Relaxed surfaces of NiY2 (P3m1)

Miller indices refer to the conventional cell with roughly a = 9.7 Å, c = 6.1 Å. A slab's termination, or an adsorbate's site, needn't be the most stable one. Unless it was free, the lattice is the bulk crystal's, which may come from another functional.

A (0001) slab (14 Ni and 28 Y atoms, net moment 11.6 μB), relaxed in r2SCAN with the first 20 atoms held:
42
Lattice="9.7288 0 0 -4.8644 8.4254 0 0 0 26.5423" pbc="T T F"
Y 0 5.617 10.789
Y 4.864 0.686 11.007
Y 3.026 3.87 11.007
Y 6.703 3.87 11.007
Y 0 2.176 12.089
Y -2.98 7.337 12.089
Y 2.98 7.337 12.089
Ni 2.793 1.613 12.584
Ni 6.936 1.613 12.584
Ni 4.864 5.2 12.584
Y 4.864 2.808 13.958
Y -1.827 4.562 14.162
Y 1.827 4.562 14.162
Y 0 7.727 14.162
Y 1.879 1.085 15.181
Y 7.85 1.085 15.181
Y 4.864 6.256 15.181
Ni 0 3.173 15.732
Ni -2.117 6.839 15.732
Ni 2.117 6.839 15.732
Y 4.864 2.808 7.909
Y -1.78 4.589 7.913
Y 1.78 4.589 7.913
Y 0 7.672 7.913
Y 1.92 1.109 9.042
Y 7.808 1.109 9.042
Y 4.864 6.208 9.042
Ni 0 3.192 9.475
Ni -2.1 6.83 9.475
Ni 2.1 6.83 9.475
Ni 0 0 10.465
Y 0 5.617 17.004
Ni 0 0 17.101
Y 4.864 0.706 17.369
Y 3.044 3.859 17.369
Y 6.685 3.859 17.369
Ni 2.282 1.318 17.799
Ni 7.446 1.318 17.799
Ni 4.864 5.79 17.799
Y 0 2.347 18.446
Y -2.832 7.252 18.446
Y 2.832 7.252 18.446

A (0001) slab (28 Ni and 56 Y atoms, net moment 16.5 μB), relaxed in r2SCAN with the first 32 atoms held:
84
Lattice="9.7288 0 0 0 16.8508 0 0 0 27.9157" pbc="T T F"
Y 0 2.176 12.089
Y 2.98 7.337 12.089
Y 6.749 7.337 12.089
Y 4.864 10.602 12.089
Y 1.885 15.763 12.089
Y 7.844 15.763 12.089
Ni 2.793 1.613 12.584
Ni 6.936 1.613 12.584
Ni 4.864 5.2 12.584
Ni 2.071 10.038 12.584
Ni 7.657 10.038 12.584
Ni 0 13.626 12.584
Y 4.864 2.808 13.958
Y 0 11.234 13.958
Y 1.827 4.562 14.162
Y 7.901 4.562 14.162
Y 0 7.727 14.162
Y 3.037 12.987 14.162
Y 6.692 12.987 14.162
Y 4.864 16.153 14.162
Y 1.879 1.085 15.181
Y 7.85 1.085 15.181
Y 4.864 6.256 15.181
Y 2.986 9.51 15.181
Y 6.743 9.51 15.181
Y 0 14.681 15.181
Ni 0 3.173 15.732
Ni 2.117 6.839 15.732
Ni 7.612 6.839 15.732
Ni 4.864 11.598 15.732
Ni 2.748 15.264 15.732
Ni 6.981 15.264 15.732
Y 1.749 4.602 7.888
Y 7.98 4.602 7.888
Y 0 7.656 7.871
Y 0 11.24 7.913
Y 3.088 13.046 7.884
Y 6.641 13.046 7.884
Y 4.864 16.104 7.898
Y 2.95 9.511 8.998
Y 6.778 9.511 8.998
Y 0 14.664 8.955
Y 1.884 1.112 9.15
Y 7.844 1.112 9.15
Y 4.864 6.242 9.155
Ni 0 3.198 9.389
Ni 2.133 6.747 9.425
Ni 7.596 6.747 9.425
Ni 2.796 15.34 9.423
Ni 6.933 15.34 9.423
Ni 4.864 11.627 9.454
Ni 4.864 8.468 10.478
Ni 0 16.803 10.488
Y 0 5.599 10.768
Y 4.864 14.065 10.756
Y 4.864 0.665 11.03
Y 3.008 3.895 11.029
Y 6.721 3.895 11.029
Y 0 9.112 10.978
Y 1.843 12.294 10.972
Y 7.886 12.294 10.972
Y 0 5.645 16.97
Y 4.864 14.029 16.971
Y 4.864 0.615 17.114
Y 2.928 3.891 17.118
Y 6.801 3.891 17.118
Ni 4.864 8.52 17.078
Ni 0 16.831 17.099
Y 0 9.087 17.436
Y 1.81 12.297 17.395
Y 7.919 12.297 17.395
Ni 2.61 9.688 17.792
Ni 7.119 9.688 17.792
Ni 0 14.32 17.795
Ni 2.594 1.521 18.125
Ni 7.134 1.521 18.125
Ni 4.864 5.268 18.197
Y 2.966 7.147 18.431
Y 6.763 7.147 18.431
Y 0 2.279 18.455
Y 4.864 10.821 18.46
Y 2.062 15.81 18.466
Y 7.667 15.81 18.466
Y 4.864 2.799 19.625
